Relaxed structures from a DFT study of N2 adsorbed on fluorinated wurtzite ZnO(10-10), with 11.9 F per nm²

They can include metastable forms and reference structures, such as a clean host or a free molecule. Learned potentials proposed many of the starting structures, and made any amorphous part.

A slab (F32N2O48Zn64), relaxed in r2SCAN+rVV10 with the first 72 atoms held:
146
Lattice="12.9027 0 0 0 10.3924 0 0 0 30" pbc="T T F"
F 0.228 5.084 5
F 6.679 5.086 5.002
F 0.231 10.291 5
F 6.679 10.28 5.001
F 3.348 4.795 5.56
F 9.8 4.792 5.567
F 3.35 9.99 5.565
F 9.803 9.985 5.575
Zn 5.143 0.086 6.165
Zn 11.598 0.092 6.163
Zn 5.142 5.278 6.165
Zn 11.596 5.282 6.166
Zn 1.609 5.006 6.352
Zn 8.059 5.004 6.354
Zn 1.609 10.204 6.354
Zn 8.057 10.197 6.355
O 4.894 1.881 6.752
O 11.345 1.885 6.753
O 4.891 7.072 6.755
O 11.343 7.074 6.755
F 1.657 1.815 6.924
F 8.106 1.809 6.923
F 1.655 7.01 6.924
F 8.105 7.008 6.924
Zn 6.365 2.623 7.646
Zn 12.816 2.628 7.646
O 0.067 4.546 7.565
O 6.515 4.541 7.564
Zn 6.362 7.818 7.645
Zn 12.815 7.821 7.645
O 0.065 9.74 7.562
O 6.511 9.736 7.564
Zn 3.394 2.386 7.68
Zn 9.843 2.387 7.68
Zn 3.392 7.582 7.68
Zn 9.842 7.583 7.68
F 2.96 4.326 7.984
F 9.396 4.321 7.989
F 2.952 9.521 7.987
F 9.393 9.515 7.994
Zn 0.012 5.168 9.414
Zn 6.463 5.165 9.413
Zn 0.011 10.362 9.412
Zn 6.462 10.361 9.413
O 0.015 1.943 9.505
O 6.466 1.941 9.506
O 0.015 7.141 9.506
O 6.466 7.138 9.506
O 3.229 1.921 9.574
O 9.68 1.92 9.573
O 3.228 7.118 9.574
O 9.68 7.115 9.574
Zn 3.212 5.186 9.766
Zn 9.664 5.185 9.766
Zn 3.213 10.382 9.767
Zn 9.664 10.382 9.767
Zn 1.595 2.583 10.441
Zn 4.875 2.57 10.447
Zn 8.046 2.583 10.441
Zn 11.327 2.569 10.447
Zn 1.595 7.781 10.441
Zn 4.876 7.765 10.447
Zn 8.047 7.78 10.441
Zn 11.326 7.766 10.447
O 1.552 4.545 10.519
O 4.884 4.542 10.481
O 8.002 4.544 10.52
O 11.336 4.541 10.481
O 1.551 9.742 10.519
O 4.884 9.737 10.481
O 8.002 9.741 10.52
O 11.336 9.738 10.481
O 1.549 1.966 12.309
O 4.891 1.952 12.342
O 8.001 1.958 12.31
O 11.344 1.954 12.343
Zn 4.901 5.179 12.345
Zn 11.362 5.18 12.343
O 1.551 7.161 12.31
O 4.896 7.154 12.348
O 8 7.155 12.313
O 11.345 7.154 12.345
Zn 4.907 10.368 12.347
Zn 11.352 10.37 12.348
Zn 1.566 0.004 12.371
Zn 1.569 5.197 12.376
Zn 8.019 5.191 12.377
Zn 8.02 10.386 12.378
Zn 3.217 2.606 13.046
Zn 9.665 2.6 13.049
Zn 3.217 7.802 13.05
Zn 9.665 7.787 13.061
O 3.234 4.543 13.212
O 9.694 4.539 13.195
O 3.231 9.74 13.202
O 9.687 9.727 13.21
O 0.01 4.557 13.34
O 6.454 4.55 13.33
O 6.46 9.734 13.333
O 0.009 9.751 13.335
Zn 0.014 2.587 13.42
Zn 6.465 2.58 13.422
Zn 0.017 7.781 13.423
Zn 6.471 7.764 13.441
F 9.416 1.734 14.828
F 2.951 1.76 14.83
F 2.966 6.947 14.834
F 9.408 6.935 14.848
Zn 3.401 4.999 15.107
Zn 9.862 4.993 15.089
Zn 3.383 10.208 15.093
Zn 9.849 10.176 15.105
Zn 6.358 0.023 15.187
Zn 12.817 0.057 15.184
Zn 6.365 5.231 15.19
Zn 12.812 5.244 15.197
O 6.506 1.94 15.264
O 0.069 1.974 15.271
O 6.521 7.147 15.302
O 0.07 7.162 15.272
F 8.118 4.35 15.762
F 1.666 4.439 15.888
F 1.659 9.627 15.88
F 8.114 9.621 15.874
O 4.882 4.491 16.066
O 11.329 4.506 16.077
O 4.859 9.701 16.053
O 11.339 9.715 16.069
Zn 8.065 2.4 16.446
Zn 1.612 2.441 16.475
Zn 1.617 7.629 16.47
Zn 8.053 7.623 16.522
Zn 5.142 2.694 16.647
Zn 11.591 2.709 16.658
Zn 5.125 7.917 16.656
Zn 11.609 7.926 16.66
F 3.351 2.217 17.259
F 9.798 2.229 17.261
F 3.348 7.403 17.267
F 9.815 7.48 17.274
F 0.228 2.545 17.824
F 6.694 2.558 17.808
F 0.24 7.739 17.826
F 6.657 7.894 17.837
N 8.067 5.456 18.371
N 8.252 4.973 19.333

A slab (F32N2O48Zn64), relaxed in r2SCAN+rVV10 with the first 72 atoms held:
146
Lattice="12.9027 0 0 0 10.3924 0 0 0 30" pbc="T T F"
F 0.228 5.084 5
F 6.679 5.086 5.002
F 0.231 10.291 5
F 6.679 10.28 5.001
F 3.348 4.795 5.56
F 9.8 4.792 5.567
F 3.35 9.99 5.565
F 9.803 9.985 5.575
Zn 5.143 0.086 6.165
Zn 11.598 0.092 6.163
Zn 5.142 5.278 6.165
Zn 11.596 5.282 6.166
Zn 1.609 5.006 6.352
Zn 8.059 5.004 6.354
Zn 1.609 10.204 6.354
Zn 8.057 10.197 6.355
O 4.894 1.881 6.752
O 11.345 1.885 6.753
O 4.891 7.072 6.755
O 11.343 7.074 6.755
F 1.657 1.815 6.924
F 8.106 1.809 6.923
F 1.655 7.01 6.924
F 8.105 7.008 6.924
Zn 6.365 2.623 7.646
Zn 12.816 2.628 7.646
O 0.067 4.546 7.565
O 6.515 4.541 7.564
Zn 6.362 7.818 7.645
Zn 12.815 7.821 7.645
O 0.065 9.74 7.562
O 6.511 9.736 7.564
Zn 3.394 2.386 7.68
Zn 9.843 2.387 7.68
Zn 3.392 7.582 7.68
Zn 9.842 7.583 7.68
F 2.96 4.326 7.984
F 9.396 4.321 7.989
F 2.952 9.521 7.987
F 9.393 9.515 7.994
Zn 0.012 5.168 9.414
Zn 6.463 5.165 9.413
Zn 0.011 10.362 9.412
Zn 6.462 10.361 9.413
O 0.015 1.943 9.505
O 6.466 1.941 9.506
O 0.015 7.141 9.506
O 6.466 7.138 9.506
O 3.229 1.921 9.574
O 9.68 1.92 9.573
O 3.228 7.118 9.574
O 9.68 7.115 9.574
Zn 3.212 5.186 9.766
Zn 9.664 5.185 9.766
Zn 3.213 10.382 9.767
Zn 9.664 10.382 9.767
Zn 1.595 2.583 10.441
Zn 4.875 2.57 10.447
Zn 8.046 2.583 10.441
Zn 11.327 2.569 10.447
Zn 1.595 7.781 10.441
Zn 4.876 7.765 10.447
Zn 8.047 7.78 10.441
Zn 11.326 7.766 10.447
O 1.552 4.545 10.519
O 4.884 4.542 10.481
O 8.002 4.544 10.52
O 11.336 4.541 10.481
O 1.551 9.742 10.519
O 4.884 9.737 10.481
O 8.002 9.741 10.52
O 11.336 9.738 10.481
O 1.549 1.959 12.313
O 4.894 1.958 12.345
O 8.003 1.964 12.31
O 11.347 1.958 12.348
Zn 4.901 5.174 12.347
Zn 11.358 5.173 12.348
O 11.343 7.148 12.342
O 1.549 7.155 12.31
O 4.893 7.15 12.344
O 8 7.163 12.309
Zn 4.911 10.376 12.342
Zn 11.352 10.376 12.345
Zn 8.02 0.001 12.376
Zn 1.569 5.19 12.378
Zn 8.017 5.2 12.371
Zn 1.568 10.387 12.377
Zn 3.214 7.797 13.05
Zn 9.668 7.802 13.046
Zn 3.214 2.591 13.061
Zn 9.669 2.606 13.051
O 3.235 4.531 13.209
O 9.682 4.544 13.203
O 3.243 9.735 13.195
O 9.685 9.739 13.212
O 0.01 4.538 13.332
O 6.46 4.555 13.335
O 0.003 9.747 13.329
O 6.462 9.754 13.341
Zn 0.02 2.568 13.441
Zn 6.469 2.585 13.423
Zn 0.014 7.777 13.422
Zn 6.466 7.783 13.42
F 2.956 1.739 14.847
F 9.419 1.751 14.834
F 2.964 6.93 14.828
F 9.403 6.957 14.83
Zn 3.397 4.98 15.104
Zn 9.834 5.013 15.093
Zn 3.41 10.19 15.089
Zn 9.852 10.195 15.107
Zn 6.362 0.048 15.197
Zn 12.817 0.035 15.19
Zn 12.81 5.22 15.187
Zn 6.365 5.254 15.184
O 0.07 1.952 15.301
O 6.522 1.966 15.273
O 0.055 7.137 15.264
O 6.52 7.17 15.272
F 1.667 9.546 15.761
F 1.663 4.425 15.874
F 8.111 4.432 15.881
F 8.118 9.636 15.888
O 4.888 4.518 16.068
O 11.311 4.505 16.052
O 4.878 9.703 16.076
O 11.333 9.687 16.065
Zn 1.614 7.596 16.446
Zn 1.602 2.426 16.522
Zn 8.069 2.434 16.47
Zn 8.064 7.638 16.476
Zn 11.594 7.891 16.647
Zn 5.158 2.73 16.66
Zn 11.576 2.721 16.656
Zn 5.14 7.906 16.658
F 9.8 2.207 17.268
F 3.364 2.283 17.273
F 3.347 7.426 17.261
F 9.802 7.413 17.259
F 6.692 2.544 17.827
F 0.205 2.698 17.837
F 6.68 7.742 17.825
F 0.243 7.755 17.808
N 1.611 0.266 18.367
N 1.772 10.187 19.338

A slab (F32N2O48Zn64), relaxed in r2SCAN+rVV10 with the first 72 atoms held:
146
Lattice="12.9027 0 0 0 10.3924 0 0 0 30" pbc="T T F"
F 0.228 5.084 5
F 6.679 5.086 5.002
F 0.231 10.291 5
F 6.679 10.28 5.001
F 3.348 4.795 5.56
F 9.8 4.792 5.567
F 3.35 9.99 5.565
F 9.803 9.985 5.575
Zn 5.143 0.086 6.165
Zn 11.598 0.092 6.163
Zn 5.142 5.278 6.165
Zn 11.596 5.282 6.166
Zn 1.609 5.006 6.352
Zn 8.059 5.004 6.354
Zn 1.609 10.204 6.354
Zn 8.057 10.197 6.355
O 4.894 1.881 6.752
O 11.345 1.885 6.753
O 4.891 7.072 6.755
O 11.343 7.074 6.755
F 1.657 1.815 6.924
F 8.106 1.809 6.923
F 1.655 7.01 6.924
F 8.105 7.008 6.924
Zn 6.365 2.623 7.646
Zn 12.816 2.628 7.646
O 0.067 4.546 7.565
O 6.515 4.541 7.564
Zn 6.362 7.818 7.645
Zn 12.815 7.821 7.645
O 0.065 9.74 7.562
O 6.511 9.736 7.564
Zn 3.394 2.386 7.68
Zn 9.843 2.387 7.68
Zn 3.392 7.582 7.68
Zn 9.842 7.583 7.68
F 2.96 4.326 7.984
F 9.396 4.321 7.989
F 2.952 9.521 7.987
F 9.393 9.515 7.994
Zn 0.012 5.168 9.414
Zn 6.463 5.165 9.413
Zn 0.011 10.362 9.412
Zn 6.462 10.361 9.413
O 0.015 1.943 9.505
O 6.466 1.941 9.506
O 0.015 7.141 9.506
O 6.466 7.138 9.506
O 3.229 1.921 9.574
O 9.68 1.92 9.573
O 3.228 7.118 9.574
O 9.68 7.115 9.574
Zn 3.212 5.186 9.766
Zn 9.664 5.185 9.766
Zn 3.213 10.382 9.767
Zn 9.664 10.382 9.767
Zn 1.595 2.583 10.441
Zn 4.875 2.57 10.447
Zn 8.046 2.583 10.441
Zn 11.327 2.569 10.447
Zn 1.595 7.781 10.441
Zn 4.876 7.765 10.447
Zn 8.047 7.78 10.441
Zn 11.326 7.766 10.447
O 1.552 4.545 10.519
O 4.884 4.542 10.481
O 8.002 4.544 10.52
O 11.336 4.541 10.481
O 1.551 9.742 10.519
O 4.884 9.737 10.481
O 8.002 9.741 10.52
O 11.336 9.738 10.481
O 1.549 1.959 12.313
O 4.894 1.958 12.345
O 8.003 1.964 12.31
O 11.347 1.958 12.347
Zn 4.901 5.174 12.347
Zn 11.359 5.173 12.347
O 11.343 7.148 12.342
O 1.549 7.155 12.309
O 4.893 7.15 12.344
O 8.001 7.163 12.309
Zn 4.912 10.376 12.342
Zn 11.352 10.376 12.345
Zn 8.021 0.001 12.376
Zn 1.57 5.19 12.378
Zn 8.018 5.2 12.371
Zn 1.568 10.387 12.376
Zn 9.669 2.606 13.05
Zn 3.215 7.797 13.049
Zn 9.668 7.802 13.046
Zn 3.214 2.591 13.061
O 3.236 4.531 13.21
O 9.683 4.544 13.203
O 3.243 9.735 13.194
O 9.685 9.739 13.212
O 0.01 4.538 13.332
O 6.461 4.556 13.335
O 0.003 9.746 13.328
O 6.462 9.754 13.341
Zn 0.02 2.569 13.44
Zn 6.469 2.585 13.423
Zn 0.014 7.776 13.422
Zn 6.466 7.784 13.42
F 2.957 1.738 14.847
F 9.419 1.751 14.833
F 2.964 6.929 14.827
F 9.404 6.955 14.83
Zn 3.398 4.98 15.105
Zn 9.836 5.011 15.094
Zn 3.412 10.189 15.088
Zn 9.853 10.196 15.106
Zn 6.362 0.049 15.197
Zn 12.818 0.035 15.189
Zn 12.81 5.219 15.187
Zn 6.368 5.256 15.183
O 0.072 1.952 15.299
O 6.524 1.967 15.272
O 0.055 7.136 15.264
O 6.522 7.172 15.271
F 1.668 9.545 15.757
F 1.664 4.425 15.874
F 8.112 4.432 15.88
F 8.118 9.637 15.888
O 4.891 4.521 16.068
O 11.312 4.502 16.052
O 4.879 9.704 16.077
O 11.334 9.688 16.064
Zn 1.615 7.596 16.445
Zn 1.605 2.425 16.52
Zn 8.071 2.434 16.47
Zn 8.065 7.639 16.475
Zn 11.595 7.892 16.646
Zn 5.162 2.733 16.66
Zn 11.579 2.719 16.656
Zn 5.141 7.907 16.658
F 9.801 2.205 17.267
F 3.367 2.291 17.271
F 3.348 7.427 17.259
F 9.804 7.415 17.259
F 6.695 2.545 17.827
F 0.208 2.686 17.837
F 6.681 7.742 17.824
F 0.245 7.758 17.807
N 1.668 0.253 18.358
N 1.89 10.152 19.307

A slab (F32N2O48Zn64), relaxed in r2SCAN+rVV10 with the first 72 atoms held:
146
Lattice="12.9027 0 0 0 10.3924 0 0 0 30" pbc="T T F"
F 0.228 5.084 5
F 6.679 5.086 5.002
F 0.231 10.291 5
F 6.679 10.28 5.001
F 3.348 4.795 5.56
F 9.8 4.792 5.567
F 3.35 9.99 5.565
F 9.803 9.985 5.575
Zn 5.143 0.086 6.165
Zn 11.598 0.092 6.163
Zn 5.142 5.278 6.165
Zn 11.596 5.282 6.166
Zn 1.609 5.006 6.352
Zn 8.059 5.004 6.354
Zn 1.609 10.204 6.354
Zn 8.057 10.197 6.355
O 4.894 1.881 6.752
O 11.345 1.885 6.753
O 4.891 7.072 6.755
O 11.343 7.074 6.755
F 1.657 1.815 6.924
F 8.106 1.809 6.923
F 1.655 7.01 6.924
F 8.105 7.008 6.924
Zn 6.365 2.623 7.646
Zn 12.816 2.628 7.646
O 0.067 4.546 7.565
O 6.515 4.541 7.564
Zn 6.362 7.818 7.645
Zn 12.815 7.821 7.645
O 0.065 9.74 7.562
O 6.511 9.736 7.564
Zn 3.394 2.386 7.68
Zn 9.843 2.387 7.68
Zn 3.392 7.582 7.68
Zn 9.842 7.583 7.68
F 2.96 4.326 7.984
F 9.396 4.321 7.989
F 2.952 9.521 7.987
F 9.393 9.515 7.994
Zn 0.012 5.168 9.414
Zn 6.463 5.165 9.413
Zn 0.011 10.362 9.412
Zn 6.462 10.361 9.413
O 0.015 1.943 9.505
O 6.466 1.941 9.506
O 0.015 7.141 9.506
O 6.466 7.138 9.506
O 3.229 1.921 9.574
O 9.68 1.92 9.573
O 3.228 7.118 9.574
O 9.68 7.115 9.574
Zn 3.212 5.186 9.766
Zn 9.664 5.185 9.766
Zn 3.213 10.382 9.767
Zn 9.664 10.382 9.767
Zn 1.595 2.583 10.441
Zn 4.875 2.57 10.447
Zn 8.046 2.583 10.441
Zn 11.327 2.569 10.447
Zn 1.595 7.781 10.441
Zn 4.876 7.765 10.447
Zn 8.047 7.78 10.441
Zn 11.326 7.766 10.447
O 1.552 4.545 10.519
O 4.884 4.542 10.481
O 8.002 4.544 10.52
O 11.336 4.541 10.481
O 1.551 9.742 10.519
O 4.884 9.737 10.481
O 8.002 9.741 10.52
O 11.336 9.738 10.481
O 1.548 1.962 12.31
O 4.891 1.953 12.343
O 8 1.961 12.308
O 11.344 1.954 12.344
Zn 4.905 5.174 12.347
Zn 11.357 5.175 12.347
O 4.894 7.149 12.343
O 1.55 7.158 12.309
O 8.002 7.157 12.309
O 11.345 7.15 12.343
Zn 4.903 10.37 12.348
Zn 11.355 10.371 12.349
Zn 1.572 5.195 12.374
Zn 8.02 5.194 12.375
Zn 1.567 10.391 12.377
Zn 8.021 10.39 12.377
Zn 3.214 2.6 13.049
Zn 9.667 2.599 13.049
Zn 3.217 7.796 13.05
Zn 9.668 7.798 13.049
O 3.236 4.537 13.211
O 9.686 4.537 13.206
O 3.233 9.733 13.211
O 9.687 9.735 13.212
O 0.012 4.545 13.329
O 6.461 4.547 13.336
O 6.46 9.745 13.336
O 0.009 9.752 13.342
Zn 0.013 2.575 13.433
Zn 6.466 2.576 13.422
Zn 0.016 7.781 13.422
Zn 6.468 7.775 13.422
F 2.959 1.739 14.829
F 9.393 1.735 14.824
F 2.966 6.94 14.832
F 9.411 6.941 14.829
Zn 3.401 4.994 15.106
Zn 9.847 4.995 15.099
Zn 3.392 10.184 15.107
Zn 9.848 10.191 15.109
Zn 6.359 0.036 15.192
Zn 12.804 0.047 15.201
Zn 6.364 5.233 15.191
Zn 12.823 5.235 15.178
O 0.064 1.962 15.284
O 6.515 1.954 15.27
O 0.074 7.152 15.266
O 6.52 7.15 15.27
F 1.668 4.424 15.882
F 8.119 4.422 15.882
F 1.659 9.619 15.888
F 8.114 9.615 15.884
O 11.336 4.5 16.048
O 4.882 4.494 16.068
O 4.877 9.682 16.063
O 11.328 9.668 16.061
Zn 1.621 2.421 16.463
Zn 8.066 2.421 16.464
Zn 1.612 7.619 16.471
Zn 8.065 7.618 16.47
Zn 5.147 2.703 16.66
Zn 11.602 2.74 16.721
Zn 5.142 7.893 16.659
Zn 11.592 7.881 16.657
F 9.803 2.194 17.25
F 3.358 2.208 17.258
F 3.349 7.407 17.262
F 9.801 7.38 17.26
F 0.262 2.53 17.837
F 6.69 2.537 17.821
F 0.225 7.687 17.823
F 6.683 7.722 17.822
N 11.125 4.481 19.024
N 11.146 5.465 19.499
